Relaxed structures from a DFT study of an ordered monolayer of the carboxylic acid C11H5F17O2 (R-COOH → RCOO* + H*, R = 1H,1H,2H,2H-perfluorodecyl, H* on a surface anion) on bare monoclinic WO3(001)

They can include metastable forms, forms that only their symmetry keeps from distorting, and reference structures, such as a clean host or a free molecule. Many lattices were held, and may come from another functional. Learned potentials proposed many of the starting structures, and made any amorphous part.

A slab (22 C, 34 F, 10 H, 52 O and 16 W atoms), relaxed in rev-vdW-DF2 with the first 32 atoms held:
134
Lattice="5.1873 5.2081 0 -5.2289 5.2081 0 0 0 48" pbc="T T F"
O -1.098 1.441 1.007
O -0.805 6.32 1
O -2.29 4.812 2.746
O 2.88 4.854 2.699
W -1.08 6.256 2.661
W 4.048 6.331 2.661
O -4.856 5.127 2.781
O -2.564 7.489 2.782
O 0.109 2.528 3.24
O 0.368 5.108 3.168
O 2.628 7.508 3.171
O 0.051 7.768 3.194
W 1.564 3.659 3.407
W -3.744 3.763 3.408
O 4.067 5.947 4.964
O -1.424 6.228 4.976
O 1.916 3.687 5.095
O -3.694 4.072 5.104
W -1.072 1.102 6.664
O 0.459 2.131 6.727
O -2.209 2.538 6.728
O 0.05 4.708 6.725
W -1.014 6.202 6.665
O 0.395 7.387 6.666
O 2.626 5.152 7.223
O -2.19 7.699 7.233
O -0.018 9.959 7.222
W 1.601 3.622 7.293
W -3.709 3.694 7.293
O -2.533 5.107 7.284
O -0.984 1.367 8.868
O -0.675 6.237 8.857
O 1.204 3.57 9.013
O 1.505 8.448 9
O 3.13 4.642 10.548
O -2.033 4.594 10.622
O -4.628 5.119 10.636
W 4.228 6.145 10.588
W -1.026 6.168 10.592
O -2.555 7.245 10.657
O 0.56 5.147 11.094
O 2.677 7.221 11.126
O 0.023 7.735 11.132
O 0.087 2.481 11.209
W 1.587 3.585 11.162
W 1.596 8.744 11.165
O 4.233 5.75 12.766
O -1.292 6.041 12.772
O 1.997 3.597 12.882
O -3.523 3.91 12.893
O 0.617 7.189 14.42
W -0.892 0.912 14.492
O 0.684 1.927 14.53
O -1.962 2.438 14.533
W -0.902 6.099 14.493
O 0.147 4.534 14.646
O -1.952 7.636 14.944
O 2.74 5.069 15.045
W -3.518 3.509 15.068
W 1.724 3.495 15.073
O -2.422 5.023 15.113
O 0.101 9.767 15.05
O -0.828 1.282 16.711
O -0.535 6.23 16.665
O 1.457 3.319 16.81
O 1.686 8.251 16.766
H 1.168 2.016 17.611
H -0.916 9.13 17.574
C -0.246 0.717 17.665
C -0.09 5.758 17.73
H 1.364 7.001 17.678
H -1.038 3.876 17.763
O 0.894 1.167 18.136
C 4.345 4.723 18.336
O 1.015 6.228 18.266
C -0.838 4.694 18.475
H 3.291 4.984 18.535
H -1.824 5.137 18.709
H 0.753 8.919 19.379
H 0.763 3.624 19.504
C -0.159 9.492 19.609
C -0.133 4.219 19.741
F -1.46 7.491 19.848
F -1.461 2.233 19.96
H -5.04 5.162 20.195
H 0.199 5.081 20.337
C -1.052 8.651 20.497
C -1.046 3.388 20.615
F 3.021 4.134 20.804
F -2.196 4.09 20.915
F 0.655 7.347 21.485
F 0.653 2.076 21.597
C -0.334 8.238 21.827
C -0.336 2.965 21.944
F 0.253 9.363 22.337
F -1.768 6.448 22.445
F 0.253 4.086 22.462
F 3.416 6.38 22.555
C -1.219 7.594 22.95
C -1.225 2.319 23.061
F 3.008 3.256 23.267
F -2.228 3.189 23.372
F 0.56 6.365 23.968
F 0.562 1.105 24.083
C -0.434 7.25 24.274
C -0.442 1.98 24.386
F 0.127 8.399 24.748
F 0.106 3.135 24.863
F -1.882 5.477 24.959
F 3.314 5.401 25.069
C -1.319 6.632 25.42
C -1.324 1.355 25.528
F -2.311 7.518 25.728
F 2.861 7.439 25.828
F 0.47 5.419 26.447
F -4.769 5.352 26.557
C -0.525 6.307 26.741
C -0.528 1.041 26.849
F 0.035 7.46 27.212
F 0.043 2.195 27.305
F -1.948 4.522 27.464
F 3.227 4.484 27.596
C -1.397 5.695 27.892
C 3.791 5.655 28.01
F -2.397 6.567 28.213
F 2.8 6.538 28.331
F 0.4 4.528 29.003
F 0.361 9.693 29.115
C -0.62 5.387 29.217
C 4.578 5.353 29.331
F -0.135 6.52 29.767
F -0.109 1.279 29.866
F -1.488 4.819 30.086
F 3.716 4.799 30.214

A slab (22 C, 34 F, 10 H, 52 O and 16 W atoms), relaxed in rev-vdW-DF2 with the first 32 atoms held:
134
Lattice="5.1873 5.2081 0 -5.2289 5.2081 0 0 0 48" pbc="T T F"
O -1.098 1.441 1.007
O -0.805 6.32 1
O -2.29 4.812 2.746
O 2.88 4.854 2.699
W -1.08 6.256 2.661
W 4.048 6.331 2.661
O -4.856 5.127 2.781
O -2.564 7.489 2.782
O 0.109 2.528 3.24
O 0.368 5.108 3.168
O 2.628 7.508 3.171
O 0.051 7.768 3.194
W 1.564 3.659 3.407
W -3.744 3.763 3.408
O 4.067 5.947 4.964
O -1.424 6.228 4.976
O 1.916 3.687 5.095
O -3.694 4.072 5.104
W -1.072 1.102 6.664
O 0.459 2.131 6.727
O -2.209 2.538 6.728
O 0.05 4.708 6.725
W -1.014 6.202 6.665
O 0.395 7.387 6.666
O 2.626 5.152 7.223
O -2.19 7.699 7.233
O -0.018 9.959 7.222
W 1.601 3.622 7.293
W -3.709 3.694 7.293
O -2.533 5.107 7.284
O -0.984 1.367 8.868
O -0.675 6.237 8.857
O 1.204 3.57 9.013
O 1.505 8.451 9
O 3.13 4.643 10.549
O -2.033 4.596 10.626
O -4.629 5.122 10.641
W 4.223 6.149 10.589
W -1.021 6.168 10.593
O -2.553 7.246 10.659
O 0.561 5.147 11.094
O 2.677 7.224 11.123
O 0.023 7.737 11.131
O 0.087 2.483 11.209
W 1.59 3.582 11.163
W 1.594 8.75 11.166
O 4.232 5.758 12.769
O -1.292 6.047 12.776
O 1.999 3.597 12.883
O -3.524 3.908 12.896
O 0.616 7.191 14.429
W -0.89 0.915 14.495
O 0.685 1.931 14.535
O -1.963 2.441 14.54
W -0.905 6.101 14.497
O 0.148 4.538 14.644
O 2.74 5.073 15.045
O -1.952 7.64 14.953
W -3.519 3.51 15.072
W 1.724 3.501 15.077
O -2.424 5.025 15.113
O 0.101 9.771 15.051
O -0.827 1.285 16.714
O -0.54 6.22 16.674
O 1.454 3.335 16.815
O 1.683 8.259 16.772
H 1.164 2.036 17.615
H -0.91 9.139 17.592
C -0.243 0.728 17.672
C -0.096 5.767 17.747
H 1.351 7.019 17.688
H -1.047 3.884 17.799
O 0.893 1.188 18.143
C 4.354 4.736 18.35
O 1.002 6.252 18.283
C -0.838 4.707 18.505
H 3.3 4.996 18.554
H -1.821 5.153 18.745
H 0.768 8.939 19.391
H 0.77 3.642 19.528
C -0.142 9.515 19.621
C -0.123 4.24 19.768
F -1.443 7.517 19.892
F -1.432 2.246 20.023
H -5.019 5.19 20.197
H 0.215 5.108 20.353
C -1.03 8.685 20.525
C -1.029 3.417 20.657
F 3.047 4.174 20.831
F -2.185 4.114 20.945
F 0.68 7.39 21.524
F 0.694 2.158 21.679
C -0.304 8.29 21.856
C -0.319 3.032 21.997
F 0.289 9.423 22.34
F 0.238 4.179 22.493
F -1.734 6.51 22.509
F 3.455 6.435 22.623
C -1.184 7.664 22.993
C -1.199 2.383 23.12
F 3.044 3.331 23.303
F -2.212 3.244 23.429
F 0.581 6.436 24.053
F 0.54 1.12 24.176
C -0.397 7.351 24.323
C -0.41 2.065 24.446
F 0.183 8.509 24.745
F 0.209 3.209 24.855
F -1.923 5.666 25.054
F 3.184 5.663 25.208
C -1.287 6.791 25.493
C -1.302 1.547 25.633
F -2.22 7.733 25.82
F -2.18 2.535 25.977
F 0.288 5.329 26.534
F -4.993 5.228 26.632
C -0.483 6.425 26.797
C -0.483 1.145 26.916
F 0.332 7.467 27.131
F 0.382 2.154 27.227
F -2.316 5.17 27.691
F 2.885 5.127 27.866
C -1.384 6.107 28.038
C 3.829 6.064 28.182
F -2.021 7.247 28.432
F -1.983 2.003 28.573
F -0.056 4.355 29.031
F -0.037 9.541 29.166
C -0.615 5.557 29.286
C 4.624 5.53 29.422
F 0.352 6.418 29.674
F 0.4 1.196 29.789
F -1.502 5.413 30.297
F 3.755 5.384 30.448

A slab (22 C, 34 F, 10 H, 52 O and 16 W atoms), relaxed in rev-vdW-DF2 with the first 32 atoms held:
134
Lattice="5.1873 5.2081 0 -5.2289 5.2081 0 0 0 48" pbc="T T F"
O -1.098 1.441 1.007
O -0.805 6.32 1
O -2.29 4.812 2.746
O 2.88 4.854 2.699
W -1.08 6.256 2.661
W 4.048 6.331 2.661
O -4.856 5.127 2.781
O -2.564 7.489 2.782
O 0.109 2.528 3.24
O 0.368 5.108 3.168
O 2.628 7.508 3.171
O 0.051 7.768 3.194
W 1.564 3.659 3.407
W -3.744 3.763 3.408
O 4.067 5.947 4.964
O -1.424 6.228 4.976
O 1.916 3.687 5.095
O -3.694 4.072 5.104
W -1.072 1.102 6.664
O 0.459 2.131 6.727
O -2.209 2.538 6.728
O 0.05 4.708 6.725
W -1.014 6.202 6.665
O 0.395 7.387 6.666
O 2.626 5.152 7.223
O -2.19 7.699 7.233
O -0.018 9.959 7.222
W 1.601 3.622 7.293
W -3.709 3.694 7.293
O -2.533 5.107 7.284
O -0.984 1.367 8.868
O -0.675 6.237 8.857
O 1.201 3.579 9.013
O 1.499 8.459 9.002
O -2.037 4.602 10.63
O 3.124 4.646 10.556
W -1.023 6.169 10.593
W 4.214 6.157 10.59
O -2.557 7.248 10.643
O -4.638 5.126 10.657
O 0.552 5.144 11.118
O 2.667 7.227 11.103
O 0.018 7.738 11.132
O 0.083 2.484 11.206
W 1.59 3.579 11.168
W 1.585 8.754 11.163
O 4.184 5.796 12.771
O -1.333 6.097 12.78
O 2.009 3.558 12.886
O -3.517 3.889 12.895
O 0.107 2.486 14.456
W -0.974 6.162 14.506
W 4.194 6.172 14.494
O 0.553 5.095 14.562
O 2.637 7.224 14.6
O 0.034 7.741 14.552
O -2.021 4.601 15.045
O -4.678 5.127 14.993
O -2.54 7.188 15.046
W 1.628 3.535 15.079
W -3.592 3.588 15.083
O 3.141 4.643 15.092
O -0.943 1.349 16.679
O -0.634 6.219 16.728
O 1.213 3.558 16.789
O 1.478 8.493 16.819
H 0.264 8.137 17.684
C -1.239 1.718 17.827
H 0.098 3.103 17.762
C -1.075 6.749 17.767
H -2.638 5.324 18.021
H 2.445 5.441 18.063
O -0.544 7.846 18.264
O -0.623 2.731 18.402
C -2.178 6.143 18.592
C 2.931 6.216 18.674
H -2.928 6.924 18.803
H 2.183 6.958 18.993
H 4.364 4.859 19.625
H -0.782 4.885 19.708
C -1.558 5.641 19.908
C 3.624 5.623 19.912
F 2.074 3.839 20.285
F -3.154 3.887 20.26
H -1.09 6.479 20.445
H -1.039 1.211 20.462
C -2.576 5.009 20.836
C 2.634 4.972 20.856
F 1.586 5.827 21.131
F -3.61 5.883 21.1
F -0.945 3.644 21.857
F -0.94 8.846 21.876
C -1.896 4.582 22.181
C 3.324 4.564 22.198
F -1.263 5.691 22.675
F 3.941 5.684 22.688
F 1.81 8.051 22.837
F 1.852 2.818 22.859
C -2.808 3.991 23.309
C 2.415 3.97 23.328
F -3.793 4.894 23.585
F 1.426 4.869 23.601
F -1.044 2.775 24.362
F -1.049 7.971 24.384
C -2.039 3.667 24.647
C 3.183 3.653 24.666
F -1.481 4.822 25.111
F 3.738 4.811 25.126
F 1.703 7.105 25.346
F 1.733 1.888 25.368
C -2.934 3.063 25.792
C 2.286 3.054 25.812
F 1.288 3.943 26.088
F -3.933 3.951 26.071
F -1.16 1.864 26.853
F -1.169 7.064 26.871
C -2.151 2.763 27.125
C -2.16 7.964 27.144
F -1.587 3.921 27.577
F 3.633 3.915 27.594
F -3.597 6.203 27.894
F 1.605 6.204 27.873
C -3.039 7.379 28.302
C 2.155 7.384 28.282
F 1.195 3.056 28.604
F 1.154 8.263 28.58
F -1.254 6.216 29.436
F 3.949 6.243 29.423
C -2.266 7.088 29.634
C 2.925 7.102 29.617
F -1.783 3.039 30.149
F -1.768 8.226 30.164
F -3.139 6.546 30.513
F 2.056 6.546 30.492

A slab (11 C, 17 F, 5 H, 50 O and 16 W atoms), relaxed in rev-vdW-DF2 with the first 32 atoms held:
99
Lattice="5.1873 5.2081 0 -5.2289 5.2081 0 0 0 48" pbc="T T F"
O -1.098 1.441 1.007
O -0.805 6.32 1
O -2.29 4.812 2.746
O 2.88 4.854 2.699
W -1.08 6.256 2.661
W 4.048 6.331 2.661
O -4.856 5.127 2.781
O -2.564 7.489 2.782
O 0.109 2.528 3.24
O 0.368 5.108 3.168
O 2.628 7.508 3.171
O 0.051 7.768 3.194
W 1.564 3.659 3.407
W -3.744 3.763 3.408
O 4.067 5.947 4.964
O -1.424 6.228 4.976
O 1.916 3.687 5.095
O -3.694 4.072 5.104
W -1.072 1.102 6.664
O 0.459 2.131 6.727
O -2.209 2.538 6.728
O 0.05 4.708 6.725
W -1.014 6.202 6.665
O 0.395 7.387 6.666
O 2.626 5.152 7.223
O -2.19 7.699 7.233
O -0.018 9.959 7.222
W 1.601 3.622 7.293
W -3.709 3.694 7.293
O -2.533 5.107 7.284
O -0.984 1.367 8.868
O -0.675 6.237 8.857
O 1.194 3.581 9.013
O 1.514 8.454 9
O 3.112 4.646 10.542
O -4.633 5.112 10.642
W 4.223 6.137 10.577
W -1.029 6.194 10.595
O -2.56 7.257 10.629
O -2.035 4.609 10.656
O 0.541 5.142 11.138
O 2.684 7.22 11.126
O 0.027 7.736 11.124
O 0.086 2.469 11.217
W 1.574 3.586 11.177
W 1.611 8.749 11.183
O 4.219 5.708 12.733
O -1.361 6.138 12.795
O 2.018 3.56 12.891
O -3.525 3.88 12.913
W 4.299 6.044 14.448
O 0.151 4.561 14.495
W -0.952 6.101 14.515
O 0.546 7.219 14.514
O 0.603 1.934 14.624
O -1.981 2.366 14.689
W 1.669 3.53 15.11
O -2.415 4.991 15.141
O 2.765 5.069 15.099
O -2.045 7.603 15.084
O 0.096 9.804 15.104
W 1.67 8.667 15.167
O -0.453 5.972 16.688
O 1.267 3.509 16.809
O 1.642 8.304 16.853
H -2.847 6.581 17.264
C -1.094 5.53 17.671
F 0.04 0.987 17.886
H 0.12 4.072 17.855
C -2.329 6.215 18.16
O -0.692 4.469 18.325
H -3.447 4.39 18.59
H -1.992 7.126 18.69
C -3.268 5.381 19.036
C 0.633 0.887 19.139
F 3.131 7 19.376
F -0.915 9.488 19.458
F 0.81 2.182 19.601
F 1.647 4.977 20.049
H -2.862 5.234 20.046
C 4.782 5.414 20.078
C 3.57 6.322 20.474
F -0.742 5.991 20.988
C 2.358 5.529 21.076
F -4.999 5.038 21.231
F 1.248 7.633 21.287
F -1.188 2.014 21.411
F 2.825 4.527 21.877
C 1.401 6.436 21.926
C -0.021 5.812 22.14
F -2.942 6.889 22.282
F 0.105 4.476 22.375
F -2.599 4.862 23.075
F 1.97 6.651 23.147
C -2.36 6.18 23.275
C -0.819 6.453 23.325
F -0.639 7.807 23.313
F -2.912 6.552 24.448
F -0.345 5.95 24.498

A slab (11 C, 17 F, 5 H, 50 O and 16 W atoms), relaxed in rev-vdW-DF2 with the first 32 atoms held:
99
Lattice="5.1873 5.2081 0 -5.2289 5.2081 0 0 0 48" pbc="T T F"
O -1.098 1.441 1.007
O -0.805 6.32 1
O -2.29 4.812 2.746
O 2.88 4.854 2.699
W -1.08 6.256 2.661
W 4.048 6.331 2.661
O -4.856 5.127 2.781
O -2.564 7.489 2.782
O 0.109 2.528 3.24
O 0.368 5.108 3.168
O 2.628 7.508 3.171
O 0.051 7.768 3.194
W 1.564 3.659 3.407
W -3.744 3.763 3.408
O 4.067 5.947 4.964
O -1.424 6.228 4.976
O 1.916 3.687 5.095
O -3.694 4.072 5.104
W -1.072 1.102 6.664
O 0.459 2.131 6.727
O -2.209 2.538 6.728
O 0.05 4.708 6.725
W -1.014 6.202 6.665
O 0.395 7.387 6.666
O 2.626 5.152 7.223
O -2.19 7.699 7.233
O -0.018 9.959 7.222
W 1.601 3.622 7.293
W -3.709 3.694 7.293
O -2.533 5.107 7.284
O -0.984 1.367 8.868
O -0.675 6.237 8.857
O 1.196 3.589 9.012
O 1.5 8.45 9.001
O -2.052 4.605 10.621
O 3.11 4.662 10.563
O -4.64 5.115 10.641
W -1.051 6.179 10.58
W 4.227 6.157 10.593
O -2.562 7.269 10.628
O 0.524 5.151 11.135
O 2.676 7.231 11.133
O 0.014 7.732 11.141
O 0.085 2.481 11.213
W 1.578 3.607 11.184
W 1.584 8.743 11.175
O -1.418 6.095 12.749
O 4.236 5.751 12.782
O 2.001 3.589 12.895
O -3.531 3.905 12.905
W -0.99 6.133 14.445
W -0.878 0.878 14.517
O -2.014 2.416 14.509
O 0.529 7.192 14.51
O 0.635 1.979 14.561
O 0.119 4.615 14.689
O 0.135 9.772 15.04
W -3.484 3.487 15.093
O 2.766 5.05 15.088
O -1.999 7.586 15.121
W 1.654 3.527 15.173
O -2.387 5.016 15.2
O -0.814 1.289 16.675
O 1.693 8.222 16.778
O 1.349 3.439 16.867
H -0.726 8.397 17.486
H 2.362 7.124 17.715
C 3.965 6.052 17.771
F -0.423 6.056 18.233
H -4.62 5.088 18.263
O 2.831 6.429 18.3
H 3.064 3.652 18.434
C -1.064 8.85 18.429
C 4.746 5.065 18.583
F -2.27 6.293 19.439
C -0.912 6.476 19.448
F -1.131 3.628 19.514
H 4.676 5.375 19.634
C -0.62 8.001 19.6
F 0.741 8.122 19.824
F 1.048 5.386 20.266
C -0.267 5.584 20.572
F -1.261 8.441 20.742
F 0.898 2.648 20.791
C -0.934 4.18 20.75
F 3.463 6.729 21.338
F -2.143 4.339 21.36
C -0.051 3.196 21.608
F -4.731 5.353 21.753
F -0.351 6.242 21.765
C -0.865 2.034 22.272
F 0.569 3.898 22.598
C 0.034 0.87 22.812
F 3.307 4.695 23.248
F -1.59 2.537 23.312
F 1.101 1.393 23.483
C 4.488 5.088 23.777
F 0.041 9.21 23.96
F 4.263 5.665 24.976

A slab (11 C, 17 F, 5 H, 50 O and 16 W atoms), relaxed in rev-vdW-DF2 with the first 32 atoms held:
99
Lattice="5.1873 5.2081 0 -5.2289 5.2081 0 0 0 48" pbc="T T F"
O -1.098 1.441 1.007
O -0.805 6.32 1
O -2.29 4.812 2.746
O 2.88 4.854 2.699
W -1.08 6.256 2.661
W 4.048 6.331 2.661
O -4.856 5.127 2.781
O -2.564 7.489 2.782
O 0.109 2.528 3.24
O 0.368 5.108 3.168
O 2.628 7.508 3.171
O 0.051 7.768 3.194
W 1.564 3.659 3.407
W -3.744 3.763 3.408
O 4.067 5.947 4.964
O -1.424 6.228 4.976
O 1.916 3.687 5.095
O -3.694 4.072 5.104
W -1.072 1.102 6.664
O 0.459 2.131 6.727
O -2.209 2.538 6.728
O 0.05 4.708 6.725
W -1.014 6.202 6.665
O 0.395 7.387 6.666
O 2.626 5.152 7.223
O -2.19 7.699 7.233
O -0.018 9.959 7.222
W 1.601 3.622 7.293
W -3.709 3.694 7.293
O -2.533 5.107 7.284
O -0.984 1.367 8.868
O -0.675 6.237 8.857
O 1.195 3.59 9.012
O 1.502 8.451 9.002
O -2.051 4.606 10.624
O 3.112 4.662 10.564
O -4.639 5.116 10.643
W -1.051 6.181 10.58
W 4.229 6.155 10.592
O -2.562 7.27 10.627
O 0.525 5.152 11.135
O 2.678 7.231 11.134
O 0.015 7.733 11.139
O 0.086 2.482 11.212
W 1.578 3.607 11.184
W 1.586 8.742 11.177
O 4.239 5.748 12.785
O -1.419 6.1 12.75
O 2.001 3.589 12.895
O -3.53 3.902 12.908
W -0.993 6.139 14.447
O -2.012 2.412 14.517
W 4.318 6.073 14.521
O 0.53 7.19 14.518
O 0.634 1.978 14.562
O 0.117 4.616 14.688
O 0.139 9.767 15.042
W -3.471 3.478 15.1
O 2.766 5.049 15.09
O -2.002 7.588 15.12
W 1.647 3.532 15.172
O -2.386 5.015 15.203
O -0.816 1.284 16.677
O 1.7 8.22 16.787
O 1.345 3.441 16.866
H -0.724 8.39 17.491
H 2.367 7.126 17.725
C 3.966 6.049 17.775
F -0.413 6.05 18.248
H -4.619 5.082 18.263
O 2.836 6.428 18.308
H 3.065 3.647 18.436
C -1.062 8.844 18.432
C 4.747 5.06 18.585
F -2.269 6.292 19.44
F -1.137 3.632 19.524
C -0.91 6.474 19.458
H 4.679 5.37 19.636
C -0.62 7.999 19.607
F 0.741 8.122 19.833
F 1.042 5.385 20.297
C -0.276 5.584 20.591
F -1.264 8.442 20.746
F 0.882 2.647 20.817
C -0.948 4.181 20.763
F 3.433 6.733 21.34
F -2.161 4.343 21.364
C -0.076 3.194 21.626
F -4.767 5.349 21.755
F -0.37 6.244 21.781
C -0.898 2.03 22.279
F 0.535 3.891 22.625
C -0.005 0.86 22.816
F 3.265 4.684 23.235
F -1.626 2.531 23.318
F 1.061 1.375 23.496
C 4.442 5.074 23.772
F -0.007 9.194 23.954
F 4.211 5.645 24.972

A slab (48 O and 16 W atoms), relaxed in rev-vdW-DF2 with the first 32 atoms held:
64
Lattice="5.1873 5.2081 0 -5.2289 5.2081 0 0 0 48" pbc="T T F"
O -1.098 1.441 1.007
O -0.805 6.32 1
O -2.29 4.812 2.746
O 2.88 4.854 2.699
W -1.08 6.256 2.661
W 4.048 6.331 2.661
O -4.856 5.127 2.781
O -2.564 7.489 2.782
O 0.109 2.528 3.24
O 0.368 5.108 3.168
O 2.628 7.508 3.171
O 0.051 7.768 3.194
W 1.564 3.659 3.407
W -3.744 3.763 3.408
O 4.067 5.947 4.964
O -1.424 6.228 4.976
O 1.916 3.687 5.095
O -3.694 4.072 5.104
W -1.072 1.102 6.664
O 0.459 2.131 6.727
O -2.209 2.538 6.728
O 0.05 4.708 6.725
W -1.014 6.202 6.665
O 0.395 7.387 6.666
O 2.626 5.152 7.223
O -2.19 7.699 7.233
O -0.018 9.959 7.222
W 1.601 3.622 7.293
W -3.709 3.694 7.293
O -2.533 5.107 7.284
O -0.984 1.367 8.868
O -0.675 6.237 8.857
O 1.207 3.582 9.015
O 1.507 8.464 9.004
O 3.115 4.655 10.579
W -1.024 6.185 10.587
W 4.219 6.157 10.584
O -2.045 4.616 10.656
O -4.64 5.119 10.669
O -2.553 7.263 10.662
O 0.537 5.148 11.129
O 2.68 7.23 11.124
O 0.023 7.735 11.137
O 0.081 2.479 11.215
W 1.582 3.59 11.202
W 1.596 8.757 11.201
O 4.22 5.748 12.77
O -1.36 6.102 12.783
O 1.968 3.579 12.924
O -3.523 3.866 12.936
W -0.996 6.124 14.494
W 4.278 6.058 14.491
O 0.565 1.981 14.716
O -2.017 2.365 14.732
O 0.145 4.636 14.74
O 0.506 7.225 14.652
O -2.038 7.576 15.128
O 0.124 9.842 15.131
O -2.375 5.008 15.225
O 2.793 5.049 15.157
W 1.672 8.693 15.25
W 1.652 3.525 15.25
O 1.373 3.462 16.938
O 1.646 8.352 16.927
